Relaxed structures: I4mm BaSrTi2O6(100) [perovskite (110)] on Fd-3m La2Hf2O7(110)

2 cells of BaSrTi2O6(100) on 1 of La2Hf2O7(110), with [001] along [1-10]; the film is strained by −3.8% and −4.2% in the plane and +2.8% along its normal. The learned potential PET-MAD placed the film on the substrate, for up to three pairs of terminations. DFT then relaxed up to 6 Å on each side of the interface, with the rest of the substrate held and the rest of the film rigid, and the same atoms of each slab alone.

The interface (14 Ba, 20 Hf, 20 La, 154 O, 14 Sr and 28 Ti atoms), relaxed in r2SCAN+rVV10:
250
Lattice="7.5917 0 0 0 10.7363 0 0 0 53.76" pbc="T T F"
O 1.687 8.109 6.84
O 5.905 8.106 6.845
La 3.79 9.571 7.05
Hf 7.59 9.229 7.183
O 1.476 0.012 7.401
O 6.118 0.011 7.399
O 3.797 0.723 8.678
La 1.924 6.697 8.811
La 5.668 6.697 8.81
O 0 2.124 8.931
O 3.796 5.185 8.92
O 0.001 5.505 8.948
O 3.793 8.301 8.867
Hf 1.805 1.203 9.001
Hf 5.788 1.2 9.001
O 0.002 8.545 8.995
O 2.256 2.701 10.366
O 5.335 2.703 10.363
O 1.581 10.7 10.503
O 6.01 10.699 10.505
La 7.59 4.045 10.666
Hf 3.795 4.097 10.692
Hf 0 9.323 10.893
La 3.795 9.255 10.907
O 2.236 5.364 11.189
O 5.355 5.362 11.191
O 1.579 8.074 11.179
O 6.014 8.072 11.177
O 3.796 0 12.712
La 1.898 1.342 12.712
La 5.694 1.342 12.712
O 0 2.684 12.712
O 3.796 3.165 12.712
O 0 5.849 12.712
Hf 1.898 6.71 12.712
Hf 5.694 6.71 12.712
O 3.796 7.572 12.712
O 0 10.256 12.712
O 2.238 5.368 14.271
O 5.354 5.368 14.271
O 1.558 8.052 14.271
O 6.034 8.052 14.271
La 0 4.026 14.61
Hf 3.796 4.026 14.61
Hf 0 9.394 14.61
La 3.796 9.394 14.61
O 1.558 0 14.95
O 6.034 0 14.95
O 2.238 2.684 14.95
O 5.354 2.684 14.95
O 3.796 0.481 16.508
Hf 1.898 1.342 16.508
Hf 5.694 1.342 16.508
O 0 2.203 16.508
O 3.796 4.887 16.508
O 0 5.368 16.508
La 1.898 6.71 16.508
La 5.694 6.71 16.508
O 3.796 8.052 16.508
O 0 8.533 16.508
O 1.558 0 18.066
O 6.034 0 18.066
O 2.238 2.684 18.066
O 5.354 2.684 18.066
La 0 4.026 18.406
Hf 3.796 4.026 18.406
Hf 0 9.394 18.406
La 3.796 9.394 18.406
O 2.238 5.368 18.746
O 5.354 5.368 18.746
O 1.558 8.052 18.746
O 6.034 8.052 18.746
La 1.927 1.394 20.297
La 5.67 1.396 20.258
O 7.589 2.704 20.324
O 3.789 3.213 20.329
O 0.003 5.843 20.292
Hf 1.883 6.682 20.288
Hf 5.707 6.675 20.296
O 3.787 7.549 20.298
O 0.035 10.252 20.316
O 3.804 10.701 20.338
O 6.064 8.141 21.706
O 5.304 5.402 21.836
O 2.213 5.411 21.903
O 1.575 8.052 21.867
La 3.874 9.143 22.119
Hf 0.011 9.332 22.162
Hf 3.788 4.134 22.329
La 7.542 4.121 22.303
O 5.989 0.018 22.463
O 2.233 2.727 22.534
O 5.401 2.786 22.518
O 1.633 10.732 22.497
Hf 1.835 1.296 23.934
Hf 5.83 1.347 23.888
O 0.045 2.209 24.08
O 7.479 5.5 24.101
La 1.823 6.676 24.144
O 7.571 8.422 24.088
O 3.749 5.084 24.193
O 3.843 8.187 24.278
O 3.85 1.13 24.383
La 5.557 6.495 24.774
O 6.253 10.697 25.28
O 1.614 10.549 25.354
Hf 0.024 9.345 25.87
La 3.986 9.998 25.888
O 0.871 7.39 26.603
O 5.713 8.714 26.836
O 5.127 6.138 27.187
O 0.88 3.916 27.4
O 4.797 0.853 27.534
O 0.782 9.669 27.723
O 3.155 8.02 28.079
Ba 2.959 5.15 28.216
Ti 4.99 7.635 28.261
O 2.905 2.46 28.429
Ti 1.031 7.918 28.429
O 6.695 2.39 28.609
Ti 1.022 2.683 28.639
Ti 4.808 2.25 28.724
Sr 6.792 5.118 28.71
O 6.84 7.669 28.837
Ba 2.861 10.537 28.889
Sr 6.607 10.535 28.948
O 4.797 3.894 29.846
O 1.309 6.448 29.815
O 4.706 6.534 29.973
O 1.018 1.086 30.065
O 1.106 3.776 30.096
O 4.811 9.261 30.081
O 4.736 1.241 30.226
O 1.157 9.083 30.226
Ti 4.817 5.223 31.348
O 6.765 5.201 31.288
Ti 1.094 5.244 31.43
Sr 2.978 7.836 31.431
Ba 6.733 7.848 31.446
Ba 6.741 2.507 31.521
O 2.957 5.091 31.513
Ti 1.029 10.531 31.5
O 6.721 10.542 31.505
Sr 2.92 2.505 31.578
O 2.934 10.534 31.577
Ti 4.815 10.487 31.567
O 1.069 6.538 32.803
O 4.848 6.496 32.847
O 1.046 1.16 32.917
O 4.882 3.812 32.881
O 0.997 3.872 32.922
O 4.861 9.178 32.938
O 4.851 1.113 32.965
O 0.985 9.216 32.994
O 6.736 2.405 34.329
Ti 1.048 2.536 34.34
O 2.94 2.464 34.321
Ti 4.848 2.536 34.34
Ba 2.944 5.182 34.335
Sr 6.741 5.186 34.339
O 2.94 7.832 34.321
O 6.736 7.773 34.329
Ti 1.048 7.904 34.34
Ti 4.848 7.904 34.34
Ba 2.944 10.55 34.335
Sr 6.741 10.554 34.339
O 1.026 3.814 35.742
O 4.852 3.812 35.743
O 1.026 9.182 35.742
O 4.852 9.181 35.743
O 1.059 1.131 35.783
O 4.819 1.131 35.783
O 1.059 6.499 35.783
O 4.819 6.499 35.783
Sr 2.945 2.502 37.207
Ba 6.74 2.498 37.203
O 2.94 5.089 37.196
O 6.736 5.148 37.189
Ti 1.053 5.22 37.208
Ti 4.844 5.22 37.208
Sr 2.945 7.87 37.207
Ba 6.74 7.866 37.203
O 2.94 10.457 37.196
O 6.736 10.517 37.189
Ti 1.053 10.588 37.208
Ti 4.844 10.588 37.208
O 1.056 1.128 38.611
O 4.822 1.129 38.61
O 1.056 6.496 38.611
O 4.822 6.498 38.61
O 1.023 3.815 38.651
O 4.855 3.815 38.651
O 1.023 9.183 38.651
O 4.855 9.184 38.651
O 6.736 2.405 40.064
Ti 1.048 2.536 40.076
O 2.94 2.464 40.057
Ti 4.848 2.536 40.076
Ba 2.944 5.182 40.071
Sr 6.741 5.186 40.074
O 2.94 7.832 40.057
O 6.736 7.773 40.064
Ti 1.048 7.904 40.076
Ti 4.848 7.904 40.076
Ba 2.944 10.55 40.071
Sr 6.741 10.554 40.074
O 1.059 1.131 41.519
O 4.819 1.131 41.519
O 1.026 3.814 41.478
O 4.852 3.812 41.479
O 1.059 6.499 41.519
O 4.819 6.499 41.519
O 1.026 9.182 41.478
O 4.852 9.181 41.479
Sr 2.94 2.486 42.862
Ba 6.74 2.484 42.904
Ti 1.074 5.134 42.949
O 2.94 5.116 42.854
Sr 2.94 7.854 42.862
Ba 6.74 7.852 42.904
Ti 1.074 10.502 42.949
O 2.94 10.484 42.854
Ti 4.806 5.241 42.96
O 6.736 5.161 43
O 6.736 10.529 43
Ti 4.806 10.609 42.96
O 1.176 1.215 44.243
O 4.725 3.737 44.24
O 1.176 6.583 44.243
O 4.725 9.105 44.24
O 4.766 1.029 44.462
O 1.097 3.928 44.475
O 4.766 6.397 44.462
O 1.097 9.296 44.475
Ti 1.044 2.241 45.733
O 6.734 2.464 45.681
Ti 4.843 2.729 45.736
Sr 6.742 5.164 45.668
Ti 1.044 7.609 45.733
O 6.734 7.832 45.681
Ti 4.843 8.097 45.736
Sr 6.742 10.532 45.668
O 2.945 2.479 46.04
O 2.945 7.848 46.04
Ba 2.938 5.164 46.116
Ba 2.938 10.532 46.116
O 0.867 0.962 46.938
O 5.023 4.008 46.937
O 0.867 6.33 46.938
O 5.023 9.377 46.937

The strained slab of I4mm BaSrTi2O6(100) [perovskite (110)] alone (14 Ba, 84 O, 14 Sr and 28 Ti atoms), relaxed in r2SCAN+rVV10:
140
Lattice="7.5917 0 0 0 10.7363 0 0 0 33.6" pbc="T T F"
O 5.024 0.965 7.076
O 0.861 4.026 7.077
O 5.024 6.333 7.076
O 0.861 9.394 7.077
O 2.944 2.49 7.947
Ba 2.95 5.171 7.906
O 2.944 7.858 7.947
Ba 2.95 10.54 7.907
Ti 4.839 2.252 8.262
O 6.747 2.471 8.319
Ti 1.049 2.736 8.256
Sr 6.737 5.173 8.336
Ti 4.839 7.621 8.262
O 6.747 7.84 8.319
Ti 1.049 8.104 8.256
Sr 6.737 10.541 8.336
O 1.131 1.028 9.532
O 4.784 3.944 9.521
O 1.131 6.396 9.532
O 4.784 9.312 9.521
O 4.691 1.237 9.769
O 1.178 3.732 9.77
O 4.691 6.605 9.769
O 1.177 9.1 9.77
Ti 1.075 5.245 11.043
O 6.742 5.173 10.968
O 6.742 10.541 10.968
Ti 1.075 10.613 11.044
Sr 2.946 2.494 11.131
Ba 6.74 2.491 11.086
Ti 4.817 5.142 11.059
Sr 2.946 7.862 11.132
Ba 6.74 7.859 11.086
Ti 4.817 10.51 11.059
O 2.946 5.126 11.169
O 2.946 10.494 11.169
O 4.865 1.116 12.52
O 1.049 1.159 12.452
O 4.876 3.808 12.484
O 1.049 6.527 12.452
O 4.865 6.484 12.52
O 4.875 9.176 12.484
O 0.991 3.845 12.554
O 0.991 9.213 12.554
O 6.739 2.406 13.922
Ti 1.051 2.537 13.933
O 2.943 2.466 13.914
Ti 4.851 2.537 13.933
Ba 2.947 5.183 13.928
Sr 6.743 5.187 13.932
O 2.943 7.834 13.914
O 6.739 7.774 13.922
Ti 1.051 7.905 13.933
Ti 4.851 7.905 13.933
Ba 2.947 10.552 13.928
Sr 6.743 10.556 13.932
O 1.029 3.815 15.336
O 4.855 3.814 15.337
O 1.029 9.183 15.336
O 4.855 9.182 15.337
O 1.062 1.133 15.376
O 4.821 1.132 15.376
O 1.062 6.501 15.376
O 4.821 6.5 15.376
Sr 2.948 2.503 16.8
Ba 6.743 2.499 16.796
O 2.943 5.09 16.79
O 6.739 5.15 16.782
Ti 1.055 5.221 16.801
Ti 4.847 5.221 16.801
Sr 2.948 7.871 16.8
Ba 6.743 7.868 16.796
O 2.943 10.458 16.79
O 6.739 10.518 16.782
Ti 1.055 10.589 16.801
Ti 4.847 10.589 16.801
O 1.059 1.129 18.204
O 4.825 1.131 18.203
O 1.026 3.816 18.244
O 4.858 3.817 18.244
O 1.059 6.498 18.204
O 4.825 6.499 18.203
O 1.026 9.184 18.244
O 4.858 9.185 18.244
O 6.739 2.406 19.658
Ti 1.051 2.537 19.669
O 2.943 2.466 19.65
Ti 4.851 2.537 19.669
Ba 2.947 5.183 19.664
Sr 6.743 5.187 19.668
O 2.943 7.834 19.65
O 6.739 7.774 19.658
Ti 1.051 7.905 19.669
Ti 4.851 7.905 19.669
Ba 2.947 10.552 19.664
Sr 6.743 10.556 19.668
O 1.062 1.133 21.112
O 4.821 1.132 21.112
O 1.029 3.815 21.071
O 4.855 3.814 21.072
O 1.062 6.501 21.112
O 4.821 6.5 21.112
O 1.029 9.183 21.071
O 4.855 9.182 21.072
O 2.942 5.117 22.448
O 2.942 10.485 22.448
Sr 2.943 2.487 22.456
Ba 6.742 2.485 22.497
Ti 1.076 5.135 22.542
Sr 2.943 7.855 22.456
Ba 6.742 7.853 22.497
Ti 1.076 10.503 22.542
Ti 4.809 5.242 22.553
O 6.739 5.162 22.594
O 6.739 10.53 22.594
Ti 4.809 10.61 22.553
O 1.179 1.216 23.837
O 4.728 3.738 23.834
O 1.179 6.584 23.837
O 4.728 9.106 23.834
O 4.768 1.03 24.055
O 1.099 3.929 24.068
O 4.768 6.398 24.055
O 1.099 9.297 24.068
Ti 1.047 2.242 25.327
O 6.736 2.466 25.275
Ti 4.845 2.73 25.329
Sr 6.745 5.165 25.262
Ti 1.047 7.61 25.327
O 6.736 7.834 25.275
Ti 4.845 8.099 25.329
Sr 6.745 10.533 25.262
O 2.947 2.481 25.634
O 2.947 7.849 25.634
Ba 2.941 5.165 25.709
Ba 2.941 10.533 25.709
O 0.869 0.964 26.531
O 5.026 4.01 26.53
O 0.869 6.332 26.531
O 5.026 9.378 26.53
